Relaxed structures from a DFT study of the reaction AsH3(g) → AsH2* + H* (dissociative adsorption) at the two atoms of one dimer (bare Si and bare Si) on clean Si0.25Ge0.75(001)-2×1

They can include metastable forms and reference structures, such as a clean host or a free molecule. Learned potentials proposed many of the starting structures, and made any amorphous part.

A slab (Ge83H32Si29), relaxed in r2SCAN+rVV10 with the first 64 atoms held:
144
Lattice="15.8444 0 0 0 15.8444 0 0 0 22.5" pbc="T T F"
H 1.981 0.81 6
H 5.942 0.81 6
H 9.903 0.81 6
H 13.864 0.81 6
H 1.981 3.152 6
H 5.942 3.152 6
H 9.903 3.152 6
H 13.864 3.152 6
H 1.981 4.771 6
H 5.942 4.809 6.033
H 9.903 4.771 6
H 13.864 4.771 6
H 1.981 7.113 6
H 5.942 7.075 6.033
H 9.903 7.113 6
H 13.864 7.113 6
H 1.981 8.732 6
H 5.942 8.732 6
H 9.903 8.732 6
H 13.864 8.77 6.033
H 13.864 11.036 6.033
H 1.981 11.074 6
H 5.942 11.074 6
H 9.903 11.074 6
H 1.981 12.731 6.033
H 5.942 12.731 6.033
H 9.903 12.693 6
H 13.864 12.693 6
H 1.981 14.997 6.033
H 5.942 14.997 6.033
H 9.903 15.035 6
H 13.864 15.035 6
Ge 1.981 1.981 7
Ge 5.942 1.981 7
Ge 9.903 1.981 7
Ge 13.864 1.981 7
Ge 1.981 5.942 7
Si 5.942 5.942 7
Ge 9.903 5.942 7
Ge 13.864 5.942 7
Ge 1.981 9.903 7
Ge 5.942 9.903 7
Ge 9.903 9.903 7
Si 13.864 9.903 7
Si 1.981 13.864 7
Si 5.942 13.864 7
Ge 9.903 13.864 7
Ge 13.864 13.864 7
Ge 0 1.981 8.401
Ge 3.961 1.981 8.401
Si 7.922 1.981 8.401
Ge 11.883 1.981 8.401
Ge 0 5.942 8.401
Si 3.961 5.942 8.401
Ge 7.922 5.942 8.401
Ge 11.883 5.942 8.401
Ge 0 9.903 8.401
Ge 3.961 9.903 8.401
Ge 7.922 9.903 8.401
Si 11.883 9.903 8.401
Ge 0 13.864 8.401
Ge 3.961 13.864 8.401
Si 7.922 13.864 8.401
Ge 11.883 13.864 8.401
Si 7.904 0.003 9.716
Si 11.906 11.859 9.737
Ge 3.989 0 9.818
Ge 11.971 0.002 9.823
Si 15.829 0.003 9.793
Ge 7.842 3.932 9.784
Ge 3.976 3.994 9.787
Ge 11.89 3.959 9.823
Ge 15.763 3.962 9.81
Ge 0.025 7.923 9.827
Ge 3.994 7.894 9.799
Ge 7.915 7.918 9.818
Ge 11.95 7.945 9.786
Ge 3.942 11.881 9.821
Ge 7.878 11.912 9.787
Si 15.818 11.881 9.778
Ge 9.843 3.944 11.118
Ge 1.943 3.982 11.107
Ge 9.95 7.949 11.143
Si 2.024 7.964 11.129
Si 1.918 11.851 11.086
Ge 9.928 11.88 11.085
Si 1.964 15.829 11.067
Ge 9.886 15.802 11.065
Ge 13.842 11.889 11.202
Ge 6.008 -0.001 11.252
Si 13.935 0.028 11.257
Ge 13.827 3.932 11.339
Ge 5.908 3.965 11.314
Ge 5.963 7.917 11.299
Ge 13.901 7.919 11.295
Ge 5.918 11.898 11.293
Ge 1.977 1.944 12.443
Si 1.98 9.92 12.422
Ge 1.987 13.847 12.415
Si 9.88 13.852 12.432
Ge 9.873 1.935 12.487
Ge 9.91 5.929 12.516
Ge 1.976 5.993 12.494
Si 9.905 9.93 12.46
Si 13.867 1.929 12.698
Ge 5.956 9.91 12.741
Ge 13.868 9.925 12.719
Ge 13.863 13.894 12.665
Ge 5.908 1.964 12.753
Ge 13.914 5.944 12.786
Ge 5.969 5.95 12.785
Ge 5.965 13.879 12.761
Si 3.828 1.842 14.008
Ge 11.823 1.849 14.017
Ge 0.046 2.096 14.027
Ge 3.835 9.817 14.003
Ge 11.757 9.798 14.02
Ge 0.132 9.972 14.01
Ge 8.064 10.037 14.039
Ge 0.082 13.716 14.035
Si 8.079 13.768 13.978
Si 3.862 14.031 13.988
Ge 11.755 14.031 13.971
Ge 7.975 2.061 14.131
Si 0.119 5.836 14.082
Ge 3.882 6.073 14.107
Ge 11.827 6.082 14.109
Ge 8.031 5.837 14.159
Ge 2.975 3.931 14.831
Si 0.996 7.878 14.751
Si 8.966 7.939 14.787
Ge 10.85 11.929 14.808
Ge 2.985 11.961 14.8
Ge 0.985 15.836 14.828
Si 8.927 15.823 14.754
Ge 10.944 3.953 14.888
Si 11.183 7.962 15.508
Si 8.549 11.959 15.491
Ge 3.386 0.003 15.584
Ge 11.221 -0.001 15.631
Ge 0.586 3.971 15.632
Ge 8.556 3.93 15.748
Ge 3.269 7.974 15.651
Ge 0.618 11.851 15.654

A slab (Ge83H32Si29), relaxed in r2SCAN+rVV10 with the first 64 atoms held:
144
Lattice="15.8444 0 0 0 15.8444 0 0 0 22.5" pbc="T T F"
H 1.981 0.81 6
H 5.942 0.81 6
H 9.903 0.81 6
H 13.864 0.81 6
H 1.981 3.152 6
H 5.942 3.152 6
H 9.903 3.152 6
H 13.864 3.152 6
H 1.981 4.771 6
H 5.942 4.809 6.033
H 9.903 4.771 6
H 13.864 4.771 6
H 1.981 7.113 6
H 5.942 7.075 6.033
H 9.903 7.113 6
H 13.864 7.113 6
H 1.981 8.732 6
H 5.942 8.732 6
H 9.903 8.732 6
H 13.864 8.77 6.033
H 13.864 11.036 6.033
H 1.981 11.074 6
H 5.942 11.074 6
H 9.903 11.074 6
H 1.981 12.731 6.033
H 5.942 12.731 6.033
H 9.903 12.693 6
H 13.864 12.693 6
H 1.981 14.997 6.033
H 5.942 14.997 6.033
H 9.903 15.035 6
H 13.864 15.035 6
Ge 1.981 1.981 7
Ge 5.942 1.981 7
Ge 9.903 1.981 7
Ge 13.864 1.981 7
Ge 1.981 5.942 7
Si 5.942 5.942 7
Ge 9.903 5.942 7
Ge 13.864 5.942 7
Ge 1.981 9.903 7
Ge 5.942 9.903 7
Ge 9.903 9.903 7
Si 13.864 9.903 7
Si 1.981 13.864 7
Si 5.942 13.864 7
Ge 9.903 13.864 7
Ge 13.864 13.864 7
Ge 0 1.981 8.401
Ge 3.961 1.981 8.401
Si 7.922 1.981 8.401
Ge 11.883 1.981 8.401
Ge 0 5.942 8.401
Si 3.961 5.942 8.401
Ge 7.922 5.942 8.401
Ge 11.883 5.942 8.401
Ge 0 9.903 8.401
Ge 3.961 9.903 8.401
Ge 7.922 9.903 8.401
Si 11.883 9.903 8.401
Ge 0 13.864 8.401
Ge 3.961 13.864 8.401
Si 7.922 13.864 8.401
Ge 11.883 13.864 8.401
Si 7.867 0.001 9.722
Si 11.94 11.859 9.735
Ge 3.94 -0.001 9.821
Ge 11.919 0.002 9.832
Si 15.785 0.003 9.793
Ge 7.912 3.935 9.785
Ge 4.042 3.99 9.779
Ge 11.969 3.963 9.811
Ge 15.828 3.959 9.817
Ge 3.946 7.892 9.797
Ge 7.868 7.92 9.818
Ge 11.898 7.948 9.794
Ge 15.82 7.922 9.827
Si 0.002 11.882 9.769
Ge 3.978 11.882 9.821
Ge 7.911 11.91 9.783
Ge 2.032 3.967 11.105
Ge 9.941 3.966 11.097
Si 1.965 7.953 11.126
Si 1.953 11.85 11.072
Ge 9.971 11.886 11.078
Si 1.904 15.822 11.074
Ge 9.826 15.808 11.092
Ge 9.879 7.969 11.154
Ge 13.89 11.888 11.197
Si 13.879 0.031 11.258
Ge 13.902 3.938 11.346
Ge 5.982 3.962 11.31
Ge 5.902 7.914 11.298
Ge 13.843 7.92 11.301
Ge 5.966 11.894 11.294
Ge 5.952 15.838 11.251
Si 1.981 9.921 12.401
Ge 1.985 13.834 12.415
Si 9.882 13.838 12.446
Ge 1.978 1.932 12.451
Ge 9.888 1.978 12.476
Ge 9.934 5.94 12.509
Ge 1.977 5.976 12.486
Si 9.919 9.953 12.47
Si 13.86 1.933 12.704
Ge 5.938 9.902 12.743
Ge 13.856 9.933 12.72
Ge 13.859 13.892 12.658
Ge 5.907 1.962 12.752
Ge 5.952 5.946 12.781
Ge 13.895 5.951 12.799
Ge 5.959 13.876 12.762
Ge 0.047 1.873 14.028
Si 3.838 2.067 14.023
Ge 11.827 2.101 14.041
Ge 0.135 9.793 13.978
Ge 8.051 9.841 14.037
Ge 3.813 10.048 13.996
Ge 11.762 10.018 14.042
Ge 11.764 13.727 13.979
Si 3.851 13.753 13.984
Ge 0.071 14.014 14.038
Si 8.066 13.954 13.993
Ge 7.993 1.835 14.09
Ge 3.875 5.776 14.115
Ge 11.82 5.827 14.149
Si 0.125 6.103 14.054
Ge 8.039 6.064 14.109
Ge 0.957 3.99 14.829
Ge 2.93 7.905 14.829
Si 10.881 7.922 14.76
Ge 1.01 11.923 14.834
Si 8.937 11.927 14.769
Ge 2.984 15.832 14.791
Ge 10.87 15.834 14.789
Ge 8.91 3.934 14.958
Si 0.624 7.934 15.49
Si 8.669 7.972 15.496
Si 8.569 15.761 15.489
Ge 3.338 3.861 15.649
Ge 3.399 11.944 15.613
Ge 11.23 11.903 15.643
Ge 0.61 0.022 15.66
Ge 11.335 3.92 15.727

A slab (AsGe83H35Si29), relaxed in r2SCAN+rVV10 with the first 64 atoms held:
148
Lattice="15.8444 0 0 0 15.8444 0 0 0 25" pbc="T T F"
H 1.981 0.81 6
H 5.942 0.81 6
H 9.903 0.81 6
H 13.864 0.81 6
H 1.981 3.152 6
H 5.942 3.152 6
H 9.903 3.152 6
H 13.864 3.152 6
H 1.981 4.771 6
H 5.942 4.809 6.032
H 9.903 4.771 6
H 13.864 4.771 6
H 1.981 7.113 6
H 5.942 7.075 6.032
H 9.903 7.113 6
H 13.864 7.113 6
H 1.981 8.732 6
H 5.942 8.732 6
H 9.903 8.732 6
H 13.864 8.77 6.032
H 13.864 11.036 6.032
H 1.981 11.074 6
H 5.942 11.074 6
H 9.903 11.074 6
H 1.981 12.731 6.032
H 5.942 12.731 6.032
H 9.903 12.693 6
H 13.864 12.693 6
H 1.981 14.997 6.032
H 5.942 14.997 6.032
H 9.903 15.035 6
H 13.864 15.035 6
Ge 1.981 1.981 7
Ge 5.942 1.981 7
Ge 9.903 1.981 7
Ge 13.864 1.981 7
Ge 1.981 5.942 7
Si 5.942 5.942 7
Ge 9.903 5.942 7
Ge 13.864 5.942 7
Ge 1.981 9.903 7
Ge 5.942 9.903 7
Ge 9.903 9.903 7
Si 13.864 9.903 7
Si 1.981 13.864 7
Si 5.942 13.864 7
Ge 9.903 13.864 7
Ge 13.864 13.864 7
Ge 0 1.981 8.401
Ge 3.961 1.981 8.401
Si 7.922 1.981 8.401
Ge 11.883 1.981 8.401
Ge 0 5.942 8.401
Si 3.961 5.942 8.401
Ge 7.922 5.942 8.401
Ge 11.883 5.942 8.401
Ge 0 9.903 8.401
Ge 3.961 9.903 8.401
Ge 7.922 9.903 8.401
Si 11.883 9.903 8.401
Ge 0 13.864 8.401
Ge 3.961 13.864 8.401
Si 7.922 13.864 8.401
Ge 11.883 13.864 8.401
Si 7.902 0.003 9.718
Si 11.904 11.859 9.737
Ge 3.987 0 9.818
Ge 11.971 0.002 9.822
Si 15.83 0.003 9.792
Ge 7.839 3.934 9.788
Ge 3.982 3.989 9.782
Ge 11.891 3.96 9.824
Ge 15.773 3.962 9.812
Ge 0.026 7.923 9.823
Ge 3.995 7.895 9.796
Ge 7.911 7.919 9.819
Ge 11.95 7.945 9.784
Ge 3.945 11.882 9.82
Ge 7.874 11.911 9.79
Si 15.823 11.88 9.779
Ge 9.841 3.942 11.121
Ge 1.96 3.971 11.105
Si 2.024 7.952 11.122
Ge 9.949 7.95 11.139
Si 1.925 11.847 11.088
Ge 9.926 11.879 11.087
Si 1.962 15.825 11.067
Ge 9.886 15.799 11.063
Ge 13.842 11.893 11.198
Ge 6.004 0 11.256
Si 13.935 0.031 11.256
Ge 13.832 3.934 11.334
Ge 5.904 3.972 11.322
Ge 5.958 7.919 11.302
Ge 13.9 7.922 11.289
Ge 5.915 11.896 11.301
Ge 1.976 1.935 12.445
Si 1.982 9.912 12.409
Ge 1.984 13.845 12.416
Si 9.875 13.851 12.433
Ge 9.872 1.931 12.489
Ge 9.909 5.932 12.515
Ge 1.972 5.974 12.469
Si 9.904 9.927 12.46
Si 13.866 1.933 12.696
Ge 13.871 9.93 12.712
Ge 13.86 13.899 12.662
Ge 5.898 1.967 12.757
Ge 13.92 5.947 12.777
Ge 5.942 5.96 12.797
Ge 5.934 9.906 12.754
Ge 5.956 13.881 12.766
Si 3.819 1.846 14.017
Ge 11.825 1.85 14.016
Ge 0.042 2.11 14.027
Si 0.153 5.866 14.017
Ge 3.807 9.8 14.022
Ge 11.763 9.803 14.013
Ge 0.154 9.987 13.962
Ge 8.059 10.034 14.04
Ge 0.077 13.733 14.033
Si 8.074 13.774 13.978
Si 3.851 14.035 13.996
Ge 11.754 14.036 13.969
Ge 7.968 2.064 14.133
Ge 3.845 6.099 14.118
Ge 11.834 6.08 14.102
Ge 8.024 5.845 14.157
Ge 0.979 0.007 14.839
Ge 2.955 3.943 14.814
Si 8.959 7.94 14.806
Ge 10.856 11.932 14.803
Ge 2.967 11.958 14.785
Si 8.924 15.83 14.754
Ge 10.949 3.955 14.885
Si 0.841 7.906 14.978
Si 11.196 7.964 15.507
Si 8.557 11.96 15.487
Ge 3.38 0.007 15.591
Ge 11.219 0.002 15.63
Ge 0.574 4.009 15.591
Ge 0.606 11.853 15.621
Ge 8.558 3.937 15.74
Ge 3.252 7.979 15.719
H 13.812 7.969 16.694
As 15.303 7.975 16.963
H 15.429 9.176 17.853
H 15.419 6.864 17.965

A slab (AsGe83H35Si29), relaxed in r2SCAN+rVV10 with the first 64 atoms held:
148
Lattice="15.8444 0 0 0 15.8444 0 0 0 25" pbc="T T F"
H 1.981 0.81 6
H 5.942 0.81 6
H 9.903 0.81 6
H 13.864 0.81 6
H 1.981 3.152 6
H 5.942 3.152 6
H 9.903 3.152 6
H 13.864 3.152 6
H 1.981 4.771 6
H 5.942 4.809 6.032
H 9.903 4.771 6
H 13.864 4.771 6
H 1.981 7.113 6
H 5.942 7.075 6.032
H 9.903 7.113 6
H 13.864 7.113 6
H 1.981 8.732 6
H 5.942 8.732 6
H 9.903 8.732 6
H 13.864 8.77 6.032
H 13.864 11.036 6.032
H 1.981 11.074 6
H 5.942 11.074 6
H 9.903 11.074 6
H 1.981 12.731 6.032
H 5.942 12.731 6.032
H 9.903 12.693 6
H 13.864 12.693 6
H 1.981 14.997 6.032
H 5.942 14.997 6.032
H 9.903 15.035 6
H 13.864 15.035 6
Ge 1.981 1.981 7
Ge 5.942 1.981 7
Ge 9.903 1.981 7
Ge 13.864 1.981 7
Ge 1.981 5.942 7
Si 5.942 5.942 7
Ge 9.903 5.942 7
Ge 13.864 5.942 7
Ge 1.981 9.903 7
Ge 5.942 9.903 7
Ge 9.903 9.903 7
Si 13.864 9.903 7
Si 1.981 13.864 7
Si 5.942 13.864 7
Ge 9.903 13.864 7
Ge 13.864 13.864 7
Ge 0 1.981 8.401
Ge 3.961 1.981 8.401
Si 7.922 1.981 8.401
Ge 11.883 1.981 8.401
Ge 0 5.942 8.401
Si 3.961 5.942 8.401
Ge 7.922 5.942 8.401
Ge 11.883 5.942 8.401
Ge 0 9.903 8.401
Ge 3.961 9.903 8.401
Ge 7.922 9.903 8.401
Si 11.883 9.903 8.401
Ge 0 13.864 8.401
Ge 3.961 13.864 8.401
Si 7.922 13.864 8.401
Ge 11.883 13.864 8.401
Si 7.905 0.002 9.715
Si 11.909 11.859 9.738
Ge 3.99 0.001 9.818
Ge 11.968 0.001 9.823
Si 15.826 0.003 9.794
Ge 7.85 3.934 9.788
Ge 3.977 3.995 9.787
Ge 11.895 3.957 9.822
Ge 15.76 3.964 9.813
Ge 0.02 7.922 9.827
Ge 3.992 7.894 9.795
Ge 7.919 7.919 9.815
Ge 11.951 7.944 9.783
Ge 3.943 11.882 9.821
Ge 7.885 11.911 9.789
Si 15.815 11.88 9.779
Ge 9.855 3.933 11.124
Ge 1.942 3.983 11.107
Ge 9.951 7.94 11.139
Si 2.021 7.965 11.123
Si 1.917 11.856 11.085
Ge 9.937 11.877 11.091
Si 1.963 15.832 11.064
Ge 9.883 15.796 11.067
Ge 13.84 11.884 11.209
Ge 6.009 0.001 11.252
Si 13.932 0.028 11.259
Ge 13.825 3.936 11.345
Ge 5.911 3.967 11.311
Ge 5.961 7.918 11.289
Ge 13.898 7.919 11.296
Ge 5.92 11.902 11.29
Ge 1.975 1.944 12.441
Si 1.977 9.922 12.414
Si 9.919 9.923 12.448
Si 9.88 13.849 12.435
Ge 1.983 13.852 12.417
Ge 9.877 1.922 12.494
Ge 9.915 5.917 12.502
Ge 1.972 5.998 12.494
Si 13.859 1.929 12.701
Ge 5.955 9.91 12.729
Ge 13.848 9.919 12.728
Ge 13.855 13.895 12.667
Ge 5.909 1.968 12.753
Ge 13.889 5.95 12.796
Ge 5.969 5.956 12.775
Ge 5.965 13.883 12.76
Si 3.828 1.847 14.003
Ge 11.819 1.85 14.031
Ge 0.045 2.089 14.022
Ge 3.834 9.827 13.99
Ge 11.741 9.762 14.043
Ge 0.129 9.964 14
Ge 8.084 10.027 13.982
Ge 0.075 13.713 14.036
Si 8.076 13.777 13.978
Si 3.862 14.039 13.987
Ge 11.749 14.028 13.979
Ge 7.973 2.074 14.137
Si 0.107 5.833 14.082
Ge 8.059 5.861 14.094
Ge 3.886 6.073 14.101
Ge 11.8 6.119 14.129
Ge 2.972 3.935 14.827
Si 0.989 7.87 14.757
Ge 10.855 11.911 14.791
Ge 2.983 11.968 14.792
Ge 0.983 15.831 14.831
Si 8.922 15.836 14.764
Ge 10.937 3.972 14.866
Si 8.863 7.96 14.998
Si 8.554 11.942 15.45
Ge 3.385 0.009 15.582
Ge 0.583 3.966 15.624
Ge 3.272 7.979 15.636
Si 11.208 7.968 15.629
Ge 0.616 11.843 15.647
Ge 11.217 15.841 15.638
Ge 8.557 3.968 15.709
H 6.193 8.097 17.004
As 7.694 8.056 17.118
H 7.946 9.227 18.019
H 7.873 6.915 18.075

A slab (AsGe83H35Si29), relaxed in r2SCAN+rVV10 with the first 64 atoms held:
148
Lattice="15.8444 0 0 0 15.8444 0 0 0 25" pbc="T T F"
H 1.981 0.81 6
H 5.942 0.81 6
H 9.903 0.81 6
H 13.864 0.81 6
H 1.981 3.152 6
H 5.942 3.152 6
H 9.903 3.152 6
H 13.864 3.152 6
H 1.981 4.771 6
H 5.942 4.809 6.032
H 9.903 4.771 6
H 13.864 4.771 6
H 1.981 7.113 6
H 5.942 7.075 6.032
H 9.903 7.113 6
H 13.864 7.113 6
H 1.981 8.732 6
H 5.942 8.732 6
H 9.903 8.732 6
H 13.864 8.77 6.032
H 13.864 11.036 6.032
H 1.981 11.074 6
H 5.942 11.074 6
H 9.903 11.074 6
H 1.981 12.731 6.032
H 5.942 12.731 6.032
H 9.903 12.693 6
H 13.864 12.693 6
H 1.981 14.997 6.032
H 5.942 14.997 6.032
H 9.903 15.035 6
H 13.864 15.035 6
Ge 1.981 1.981 7
Ge 5.942 1.981 7
Ge 9.903 1.981 7
Ge 13.864 1.981 7
Ge 1.981 5.942 7
Si 5.942 5.942 7
Ge 9.903 5.942 7
Ge 13.864 5.942 7
Ge 1.981 9.903 7
Ge 5.942 9.903 7
Ge 9.903 9.903 7
Si 13.864 9.903 7
Si 1.981 13.864 7
Si 5.942 13.864 7
Ge 9.903 13.864 7
Ge 13.864 13.864 7
Ge 0 1.981 8.401
Ge 3.961 1.981 8.401
Si 7.922 1.981 8.401
Ge 11.883 1.981 8.401
Ge 0 5.942 8.401
Si 3.961 5.942 8.401
Ge 7.922 5.942 8.401
Ge 11.883 5.942 8.401
Ge 0 9.903 8.401
Ge 3.961 9.903 8.401
Ge 7.922 9.903 8.401
Si 11.883 9.903 8.401
Ge 0 13.864 8.401
Ge 3.961 13.864 8.401
Si 7.922 13.864 8.401
Ge 11.883 13.864 8.401
Si 7.902 0.004 9.716
Si 11.904 11.858 9.735
Ge 3.991 0 9.82
Ge 11.964 0.001 9.825
Si 15.829 0.003 9.792
Ge 7.845 3.933 9.785
Ge 3.98 3.994 9.788
Ge 11.89 3.959 9.821
Ge 15.763 3.962 9.81
Ge 0.024 7.922 9.826
Ge 3.997 7.895 9.8
Ge 7.914 7.917 9.817
Ge 11.943 7.945 9.79
Ge 3.947 11.881 9.822
Ge 7.879 11.912 9.785
Si 15.821 11.881 9.774
Ge 9.846 3.941 11.12
Ge 1.943 3.979 11.106
Si 2.024 7.963 11.127
Si 1.921 11.853 11.082
Ge 9.928 11.878 11.083
Si 1.965 15.83 11.066
Ge 9.877 15.802 11.07
Ge 9.94 7.945 11.15
Ge 13.846 11.888 11.193
Si 13.933 0.029 11.254
Ge 13.826 3.931 11.338
Ge 5.912 3.965 11.317
Ge 5.965 7.921 11.303
Ge 13.899 7.917 11.292
Ge 5.923 11.898 11.295
Ge 6.009 15.84 11.257
Ge 1.979 1.943 12.444
Si 1.986 9.923 12.416
Ge 1.991 13.847 12.415
Si 9.876 13.851 12.423
Ge 9.875 1.937 12.491
Ge 9.912 5.922 12.519
Ge 1.982 5.992 12.492
Si 9.902 9.927 12.452
Si 13.866 1.928 12.697
Ge 5.977 9.913 12.748
Ge 13.87 9.927 12.709
Ge 13.862 13.893 12.655
Ge 5.916 1.964 12.758
Ge 13.913 5.944 12.786
Ge 5.978 5.952 12.787
Ge 5.983 13.877 12.768
Ge 11.739 14.015 13.923
Si 3.833 1.846 14.006
Ge 11.826 1.849 14.022
Ge 0.046 2.094 14.024
Ge 3.842 9.819 13.995
Ge 11.745 9.819 13.971
Ge 0.134 9.966 13.998
Ge 0.079 13.72 14.026
Si 8.096 13.751 13.994
Si 3.869 14.036 13.986
Ge 7.984 2.063 14.139
Si 0.119 5.831 14.078
Ge 3.888 6.073 14.106
Ge 11.83 6.082 14.115
Ge 8.082 10.07 14.058
Ge 8.04 5.841 14.165
Si 0.998 7.872 14.745
Si 8.936 15.816 14.737
Ge 2.977 3.933 14.832
Si 8.964 7.957 14.77
Ge 2.997 11.963 14.8
Ge 0.985 15.837 14.829
Ge 10.948 3.954 14.899
Ge 10.952 11.933 14.974
Si 11.183 7.988 15.471
Ge 3.384 0.006 15.58
Ge 0.586 3.968 15.628
Ge 3.272 7.977 15.645
Ge 0.623 11.85 15.631
Si 8.538 11.968 15.58
Ge 11.226 15.821 15.594
Ge 8.557 3.934 15.753
H 13.759 11.937 16.933
As 12.264 11.936 17.132
H 12.122 10.767 18.063
H 12.123 13.069 18.106
